Relaxed structures: Fm-3m ScS(100) on F-43m CdS(100)

5 cells of ScS(100) on 4 of CdS(100), with [031] along [01-1]; the film is strained by +0.7% and +0.7% in the plane and +0.0% along its normal. The learned potential PET-MAD placed the film on the substrate, for up to three pairs of terminations. DFT then relaxed up to 6 Å on each side of the interface, with the rest of the substrate held and the rest of the film rigid, and the same atoms of each slab alone.

The interface (32 Cd, 57 S and 25 Sc atoms), relaxed in r2SCAN+rVV10:
114
Lattice="0 8.2902 0 -8.2902 0 0 0 0 48" pbc="T T F"
Cd -4.143 4.137 6.979
Cd -8.288 8.282 6.979
S -6.468 4.144 7.183
S -1.817 4.143 7.18
S -5.963 8.288 7.18
S -2.323 8.289 7.183
Cd -6.217 2.069 8.67
Cd -2.072 2.071 8.673
Cd -6.217 6.216 8.673
Cd -2.072 6.214 8.67
S -4.145 2.085 10.155
S 0.001 2.061 10.155
S -4.144 6.206 10.155
S 0 6.23 10.155
Cd -4.145 0 11.605
Cd 0 0 11.605
Cd -4.145 4.145 11.605
Cd 0 4.145 11.605
S -6.218 0 13.071
S -2.072 0 13.071
S -6.218 4.145 13.071
S -2.072 4.145 13.071
Cd -6.218 2.072 14.536
Cd -2.072 2.072 14.536
Cd -6.218 6.218 14.536
Cd -2.072 6.218 14.536
S -4.145 2.072 16.002
S 0 2.072 16.002
S -4.145 6.218 16.002
S 0 6.218 16.002
Cd -4.145 0 17.467
Cd 0 0 17.467
Cd -4.145 4.145 17.467
Cd 0 4.145 17.467
S -6.218 0 18.933
S -2.072 0 18.933
S -6.218 4.145 18.933
S -2.072 4.145 18.933
Cd -6.218 2.072 20.398
Cd -2.072 2.072 20.398
Cd -6.218 6.218 20.398
Cd -2.072 6.218 20.398
S -4.145 2.072 21.864
S 0 2.072 21.864
S -4.145 6.218 21.864
S 0 6.218 21.864
Cd -4.145 0 23.329
Cd 0 0 23.329
Cd -4.145 4.145 23.329
Cd 0 4.145 23.329
S -6.192 0.566 24.73
S -2.067 3.864 24.825
S -6.207 4.287 24.76
S -2.069 8.041 24.808
Cd -6.46 6.622 25.691
Cd -2.501 5.827 26.309
Cd -1.702 1.767 26.398
Cd -5.646 2.627 26.753
Cd -7.616 5.351 27.831
S -3.727 1.31 27.878
S -7.999 2.826 27.856
S -4.416 4.838 27.894
Cd -5.2 7.428 28.029
S -1.23 6.959 28.086
Sc -3.087 1.509 30.412
Sc -4.621 4.766 30.387
Sc -8.032 3.077 30.451
S -2.177 3.965 30.508
Sc -1.431 6.485 30.49
S -0.585 0.671 30.597
S -5.554 2.323 30.566
S -7.166 5.619 30.563
S -3.902 7.299 30.586
Sc -6.419 8.155 30.74
S -3.046 1.491 33.115
Sc -5.545 2.298 33.147
S -8.017 3.157 33.136
Sc -2.206 3.967 33.13
S -4.694 4.801 33.118
S -1.389 6.463 33.15
Sc -3.908 7.309 33.15
Sc -0.544 0.664 33.166
Sc -7.173 5.655 33.154
S -6.367 8.123 33.218
S -0.551 0.662 35.763
Sc -3.038 1.491 35.763
S -5.525 2.32 35.763
Sc -8.012 3.149 35.763
S -2.209 3.978 35.763
Sc -4.696 4.807 35.763
S -7.183 5.636 35.763
Sc -1.38 6.465 35.763
S -3.867 7.294 35.763
Sc -6.354 8.123 35.763
S -3.039 1.486 38.303
S -8.014 3.144 38.303
S -4.697 4.802 38.303
S -1.381 6.46 38.303
S -6.356 8.118 38.303
Sc -0.55 0.657 38.382
Sc -5.524 2.315 38.382
Sc -2.208 3.973 38.382
Sc -7.182 5.631 38.382
Sc -3.866 7.289 38.382
Sc -3.036 1.486 40.762
Sc -8.01 3.144 40.762
Sc -4.694 4.803 40.762
Sc -1.378 6.461 40.762
Sc -6.352 8.119 40.762
S -0.55 0.657 41.058
S -5.524 2.315 41.058
S -2.208 3.973 41.058
S -7.182 5.631 41.058
S -3.866 7.289 41.058

The strained slab of Fm-3m ScS(100) alone (25 S and 25 Sc atoms), relaxed in r2SCAN+rVV10:
50
Lattice="0 8.2902 0 -8.2902 0 0 0 0 24" pbc="T T F"
S -0.478 0.724 6.659
S -5.452 2.382 6.659
S -2.136 4.04 6.659
S -7.111 5.699 6.659
S -3.794 7.356 6.659
Sc -2.966 1.553 6.985
Sc -7.94 3.211 6.985
Sc -4.623 4.87 6.985
Sc -1.308 6.527 6.985
Sc -6.282 8.185 6.985
Sc -0.479 0.725 9.327
Sc -5.453 2.383 9.327
Sc -2.137 4.041 9.327
Sc -7.111 5.699 9.327
Sc -3.795 7.357 9.327
S -2.966 1.554 9.451
S -7.94 3.212 9.451
S -4.624 4.87 9.451
S -1.308 6.528 9.451
S -6.282 8.186 9.451
S -0.479 0.728 12.003
Sc -2.966 1.557 12.003
S -5.453 2.386 12.003
Sc -7.94 3.215 12.003
S -2.137 4.044 12.003
Sc -4.624 4.873 12.003
S -7.111 5.702 12.003
Sc -1.308 6.531 12.003
S -3.795 7.36 12.003
Sc -6.282 8.189 12.003
S -2.968 1.552 14.543
S -7.942 3.21 14.543
S -4.626 4.868 14.543
S -1.31 6.526 14.543
S -6.284 8.184 14.543
Sc -0.478 0.723 14.622
Sc -5.452 2.381 14.622
Sc -2.136 4.039 14.622
Sc -7.11 5.697 14.622
Sc -3.794 7.355 14.622
Sc -2.964 1.553 17.002
Sc -7.938 3.211 17.002
Sc -4.622 4.869 17.002
Sc -1.306 6.527 17.002
Sc -6.28 8.185 17.002
S -0.478 0.723 17.298
S -5.452 2.381 17.298
S -2.136 4.039 17.298
S -7.11 5.697 17.298
S -3.794 7.355 17.298

The interface (32 Cd, 57 S and 25 Sc atoms), relaxed in r2SCAN+rVV10:
114
Lattice="0 8.2902 0 -8.2902 0 0 0 0 50.4" pbc="T T F"
S -6.318 4.136 7.196
S -2.173 8.281 7.196
Cd -2.044 1.603 8.943
Cd -6.189 5.748 8.943
Cd -6.193 2.537 8.954
Cd -2.048 6.682 8.954
S -8.282 2.068 10.358
S -4.129 2.076 10.354
S -8.274 6.221 10.354
S -4.137 6.213 10.358
Cd -4.167 0.001 11.826
Cd -4.126 4.144 11.831
Cd -0.021 4.146 11.826
Cd -8.271 8.289 11.831
S -6.218 0 13.284
S -2.072 0 13.284
S -6.218 4.145 13.284
S -2.072 4.145 13.284
Cd -6.218 2.072 14.75
Cd -2.072 2.072 14.75
Cd -6.218 6.218 14.75
Cd -2.072 6.218 14.75
S -4.145 2.072 16.215
S 0 2.072 16.215
S -4.145 6.218 16.215
S 0 6.218 16.215
Cd -4.145 0 17.681
Cd 0 0 17.681
Cd -4.145 4.145 17.681
Cd 0 4.145 17.681
S -6.218 0 19.146
S -2.072 0 19.146
S -6.218 4.145 19.146
S -2.072 4.145 19.146
Cd -6.218 2.072 20.612
Cd -2.072 2.072 20.612
Cd -6.218 6.218 20.612
Cd -2.072 6.218 20.612
S -4.145 2.072 22.077
S 0 2.072 22.077
S -4.145 6.218 22.077
S 0 6.218 22.077
Cd -4.145 0 23.543
Cd 0 0 23.543
Cd -4.145 4.145 23.543
Cd 0 4.145 23.543
S -6.218 0 25.008
S -2.072 0 25.008
S -6.218 4.145 25.008
S -2.072 4.145 25.008
Cd -6.178 2.046 26.474
Cd -2.088 2.047 26.461
Cd -6.26 6.244 26.473
Cd -2.061 6.243 26.46
S -8.273 1.765 27.885
S -4.165 6.523 27.885
S -4.138 2.031 27.98
S -0.01 6.259 27.979
Cd -0.292 3.974 28.81
Cd -3.856 4.314 28.814
Cd -3.54 0.085 29.785
Cd -0.61 8.203 29.786
S -2.073 4.137 30.524
S -6.221 8.287 30.493
S -6.224 4.139 32.498
Sc -6.932 1.473 32.558
Sc -5.515 6.807 32.558
Sc -3.561 3.39 32.692
Sc -0.596 4.888 32.692
S -4.44 0.947 32.817
S -1.122 2.359 32.808
S -3.035 5.919 32.808
S -8.008 7.332 32.815
Sc -2.079 8.284 32.767
Sc -6.223 4.139 35.196
Sc -4.523 0.847 35.335
S -7.033 1.636 35.27
Sc -1.244 2.468 35.33
S -3.733 3.333 35.303
S -0.424 4.946 35.303
Sc -2.914 5.81 35.33
S -5.415 6.642 35.27
Sc -7.925 7.431 35.335
S -2.079 8.284 35.364
S -4.566 0.823 37.928
Sc -7.053 1.652 37.928
S -1.25 2.481 37.928
Sc -3.737 3.31 37.928
S -6.224 4.139 37.928
Sc -0.421 4.968 37.928
S -2.908 5.797 37.928
Sc -5.395 6.626 37.928
S -7.882 7.455 37.928
Sc -2.079 8.284 37.928
Sc -4.565 0.818 40.547
S -7.054 1.647 40.468
Sc -1.249 2.476 40.547
S -3.738 3.305 40.468
Sc -6.223 4.134 40.547
S -0.422 4.963 40.468
Sc -2.907 5.792 40.547
S -5.396 6.621 40.468
Sc -7.881 7.45 40.547
S -2.08 8.279 40.468
Sc -7.051 1.647 42.927
Sc -3.735 3.305 42.927
Sc -0.419 4.963 42.927
Sc -5.393 6.622 42.927
Sc -2.077 8.28 42.927
S -4.565 0.818 43.223
S -1.249 2.476 43.223
S -6.223 4.134 43.223
S -2.907 5.792 43.223
S -7.881 7.45 43.223
